Relaxed point defects in Ba3GeO (Pnma)

Each is one defect in a periodic cell, named by the atoms that it adds and removes. Nearby atoms may have rearranged, and its site needn't be the most stable one. Unless it was free, the lattice is the bulk crystal's, which may come from another functional.

One O vacancy (Ba36Ge12O11), relaxed in r2SCAN:
59
Lattice="7.6376 0 -7.5487 0 -10.7724 0 -7.6376 0 -15.0974" pbc="T T T"
Ba 0.214 -7.983 -21.951
Ba -1.609 -4.919 -20.456
Ba -1.647 -0.533 -20.368
Ge 0.332 -2.733 -18.935
Ge -0.275 -8.086 -18.734
Ba -4.003 -2.701 -18.268
Ba 1.646 -10.349 -17.265
Ba 1.615 -5.808 -17.29
Ba -2.183 -10.343 -16.671
Ba -2.211 -5.812 -16.682
Ba -0.127 -2.704 -15.682
Ge -4.085 -8.082 -15.167
Ge 3.539 -8.094 -15.202
O 0.014 -5.385 -15.099
O 0.001 -0.001 -15.097
Ge -3.477 -2.713 -15.026
Ba 0.14 -8.068 -14.539
Ba -5.399 -4.906 -13.501
Ba 2.215 -4.944 -13.512
Ba -5.373 -0.535 -13.464
Ba 2.168 -0.443 -13.501
Ba -1.592 -4.968 -12.912
Ba -1.613 -0.43 -12.921
Ba -3.681 -8.079 -11.9
Ba 3.899 -8.072 -11.945
Ge 0.268 -2.695 -11.391
O 3.808 -10.767 -11.337
Ge -0.265 -8.08 -11.258
O -3.8 -5.383 -11.324
O 3.804 -5.391 -11.325
O -3.804 -0.007 -11.312
Ba -3.896 -2.702 -10.704
Ba 3.685 -2.694 -10.748
Ba 1.617 -10.344 -9.728
Ba 1.596 -5.806 -9.737
Ba 5.377 -10.239 -9.185
Ba -2.164 -10.331 -9.148
Ba 5.403 -5.868 -9.149
Ba -2.212 -5.831 -9.137
Ba -0.136 -2.706 -8.108
Ge 3.48 -8.062 -7.624
O 0.003 -0.001 -7.552
O -0.01 -5.389 -7.55
Ge 4.091 -2.692 -7.482
Ge -3.535 -2.682 -7.447
Ba 0.13 -8.07 -6.967
Ba 2.216 -4.963 -5.968
Ba 2.188 -0.432 -5.978
Ba -1.61 -4.965 -5.359
Ba -1.641 -0.426 -5.384
Ba 4.008 -8.074 -4.381
Ge 0.28 -2.689 -3.914
O 3.821 -5.387 -3.776
O 3.821 -0.001 -3.776
Ge -0.329 -8.041 -3.713
Ba 1.651 -10.241 -2.281
Ba 1.614 -5.855 -2.194
Ba -0.208 -2.791 -0.699
O 0.003 -5.387 -0.002
